Relaxed structures: Pa-3 PdAs2(100) on Imma Zn2SnO4(001) [spinel (100)]

1 cell of PdAs2(100) on 1 of Zn2SnO4(001), with [001] along [100]; the film is strained by +3.8% and −0.4% in the plane and −0.7% along its normal. The learned potential PET-MAD placed the film on the substrate, for up to three pairs of terminations. DFT then relaxed up to 6 Å on each side of the interface, with the rest of the substrate held and the rest of the film rigid, and the same atoms of each slab alone.

The interface (16 As, 48 O, 8 Pd, 12 Sn and 24 Zn atoms), relaxed in r2SCAN+rVV10:
108
Lattice="5.9844 0 0 0 6.236 0 0 0 50.4" pbc="T T F"
O 1.316 1.557 7.145
O 4.663 1.557 7.144
O 1.336 4.676 7.083
O 4.644 4.676 7.079
Sn 5.982 3.121 7.292
Sn 5.983 6.23 7.291
Zn 2.992 4.674 8.26
O 5.979 0.104 9.298
Zn 1.52 1.557 9.291
Zn 4.455 1.558 9.286
O 5.981 3.012 9.298
O 2.989 0.082 9.413
O 2.988 3.032 9.414
Zn -0.001 4.676 10.324
O 1.601 1.558 11.458
O 4.383 1.558 11.46
Sn 2.993 3.117 11.464
O 1.602 4.675 11.504
O 4.38 4.677 11.504
Sn 2.992 6.235 11.464
Zn 0 1.559 12.688
O 2.992 3.224 13.504
O 2.992 6.13 13.504
Zn 1.496 4.677 13.631
Zn 4.488 4.677 13.631
O 0 3.224 13.758
O 0 6.13 13.758
Zn 2.992 1.559 14.574
Sn 0 0 15.796
O 1.399 1.559 15.801
O 4.585 1.559 15.801
Sn 0 3.118 15.796
O 1.399 4.677 15.79
O 4.585 4.677 15.79
Zn 2.992 4.677 17.017
O 0 0.106 17.834
O 0 3.013 17.834
Zn 1.496 1.559 17.96
Zn 4.488 1.559 17.96
O 2.992 0.106 18.087
O 2.992 3.013 18.087
Zn 0 4.677 18.904
Sn 2.992 0 20.125
O 1.593 1.559 20.12
O 4.391 1.559 20.12
Sn 2.992 3.118 20.125
O 1.593 4.677 20.131
O 4.391 4.677 20.131
Zn 0 1.559 21.347
O 2.992 3.224 22.163
O 2.992 6.13 22.163
Zn 1.496 4.677 22.29
Zn 4.488 4.677 22.29
O 0 3.224 22.417
O 0 6.13 22.417
Zn 2.992 1.559 23.233
O 1.399 4.677 24.449
O 4.585 4.677 24.449
Sn 0 0 24.455
O 1.399 1.559 24.461
O 4.585 1.559 24.461
Sn 0 3.118 24.455
Zn 2.992 4.677 25.677
O 5.981 0.108 26.488
O 5.981 3.007 26.49
Zn 1.489 1.558 26.622
Zn 4.488 1.556 26.61
O 2.991 0.114 26.727
O 2.994 3.008 26.732
Zn 5.97 4.675 27.553
O 1.594 4.684 28.748
O 1.604 1.552 28.801
O 4.383 1.553 28.803
Sn 3.001 3.124 28.759
O 4.386 4.682 28.777
Sn 3 6.223 28.756
Zn 5.982 1.727 30.039
O 2.966 3.221 30.796
O 2.933 6.026 30.798
Zn 1.378 4.655 30.866
O 5.964 3.378 30.984
Zn 4.492 4.627 31.061
O 5.913 0.1 31.264
Zn 2.932 1.544 31.698
As 0.161 0.162 33.104
Pd 5.423 4.103 33.637
As 3.233 4.984 33.846
Pd 2.295 1.03 33.981
As 4.601 1.805 34.206
As 1.558 3.324 34.466
As 1.114 0.309 36.182
As 3.999 5.065 36.227
Pd 4.819 1.137 36.752
Pd 1.768 4.18 36.88
As 5.446 3.471 37.416
As 2.486 1.831 37.477
As 5.473 0.366 39.105
As 2.481 4.993 39.111
Pd 1.782 1.1 39.77
Pd 4.777 4.263 39.769
As 4.086 1.886 40.405
As 1.094 3.474 40.411
As 1.202 0.373 42.197
As 4.2 4.99 42.2
Pd 4.87 1.179 42.625
Pd 1.887 4.185 42.629
As 2.667 1.954 43.319
As 5.667 3.408 43.317

The strained slab of Pa-3 PdAs2(100) alone (16 As and 8 Pd atoms), relaxed in r2SCAN+rVV10:
24
Lattice="5.9844 0 0 0 6.236 0 0 0 23.04" pbc="T T F"
As 0.432 0.075 6.428
As 3.424 4.93 6.422
Pd 2.604 0.942 7.037
Pd 5.595 4.064 7.04
As 4.868 1.717 7.389
As 1.876 3.289 7.388
As 1.321 0.137 9.106
As 4.312 4.864 9.107
Pd 5.056 0.989 9.793
Pd 2.064 4.012 9.794
As 2.72 1.669 10.421
As 5.713 3.333 10.421
As 5.684 0.185 12.085
As 2.692 4.812 12.091
Pd 4.988 4.082 12.749
Pd 1.993 0.919 12.751
As 4.296 1.705 13.385
As 1.305 3.293 13.391
As 1.413 0.192 15.178
As 4.411 4.809 15.18
Pd 5.081 0.998 15.606
Pd 2.098 4.005 15.609
As 2.878 1.773 16.299
As 5.878 3.227 16.298

The interface (16 As, 48 O, 8 Pd, 12 Sn and 24 Zn atoms), relaxed in r2SCAN+rVV10:
108
Lattice="5.9844 0 0 0 6.236 0 0 0 50.4" pbc="T T F"
Zn 2.978 4.676 7.003
O 5.98 0.123 7.252
O 5.983 2.992 7.253
O 2.989 0.202 7.442
Zn 1.309 1.557 7.394
Zn 4.669 1.558 7.388
O 2.989 2.913 7.44
Zn 5.981 4.676 8.118
O 1.63 4.675 9.478
O 4.353 4.677 9.481
Sn 2.992 0.018 9.552
O 1.607 1.558 9.553
O 4.376 1.558 9.555
Sn 2.992 3.098 9.551
Zn 0.001 1.558 10.752
O 2.992 3.232 11.584
O 2.992 6.123 11.584
Zn 1.496 4.677 11.678
Zn 4.488 4.677 11.678
O 0 3.224 11.805
O 0 6.13 11.805
Zn 2.992 1.559 12.621
Sn 0 0 13.843
O 1.399 1.559 13.849
O 4.585 1.559 13.849
Sn 0 3.118 13.843
O 1.399 4.677 13.838
O 4.585 4.677 13.838
Zn 2.992 4.677 15.065
O 0 0.106 15.881
O 0 3.013 15.881
Zn 1.496 1.559 16.008
Zn 4.488 1.559 16.008
O 2.992 0.106 16.135
O 2.992 3.013 16.135
Zn 0 4.677 16.951
Sn 2.992 0 18.173
O 1.593 1.559 18.167
O 4.391 1.559 18.167
Sn 2.992 3.118 18.173
O 1.593 4.677 18.179
O 4.391 4.677 18.179
Zn 0 1.559 19.395
O 2.992 3.224 20.211
O 2.992 6.13 20.211
Zn 1.496 4.677 20.338
Zn 4.488 4.677 20.338
O 0 3.224 20.465
O 0 6.13 20.465
Zn 2.992 1.559 21.281
Sn 0 0 22.503
O 1.399 1.559 22.509
O 4.585 1.559 22.509
Sn 0 3.118 22.503
O 1.399 4.677 22.497
O 4.585 4.677 22.497
Zn 2.992 4.677 23.725
O 0 0.106 24.541
O 0 3.013 24.541
Zn 1.496 1.559 24.668
Zn 4.488 1.559 24.668
O 2.992 0.106 24.795
O 2.992 3.013 24.795
Zn 0 4.677 25.611
Sn 3 0.005 26.819
O 1.592 1.557 26.832
O 4.394 1.563 26.805
Sn 2.991 3.116 26.834
O 1.594 4.683 26.849
O 4.39 4.676 26.81
Zn 5.974 1.537 28.058
O 3.038 6.135 28.841
O 3.036 3.235 28.864
Zn 4.515 4.686 28.936
Zn 1.514 4.73 28.975
O 5.946 3.235 29.094
O 5.909 6.133 29.164
Zn 3.176 1.551 29.938
O 1.527 1.507 30.999
O 1.396 4.713 30.982
Sn 0.193 3.058 31.09
Sn 0.14 0.038 31.217
O 4.725 1.58 31.237
O 4.593 4.712 31.498
As 4.148 4.704 33.304
As 1.018 3.293 33.562
Pd 3.286 2.458 33.977
Pd 0.29 5.623 34.043
As 2.594 0.113 34.411
As 5.54 1.684 34.602
As 2.462 3.145 36.276
As 5.456 4.745 36.305
Pd 3.16 5.516 36.834
Pd 0.151 2.376 36.949
As 0.861 0.013 37.562
As 3.842 1.64 37.559
As 0.853 3.162 39.206
As 3.845 4.77 39.2
Pd 3.149 2.432 39.864
Pd 0.153 5.504 39.865
As 2.457 0.054 40.5
As 5.45 1.642 40.506
As 2.572 3.158 42.295
As 5.558 4.777 42.293
Pd 0.259 2.354 42.724
Pd 3.242 5.583 42.721
As 1.039 0.122 43.414
As 4.039 1.576 43.413
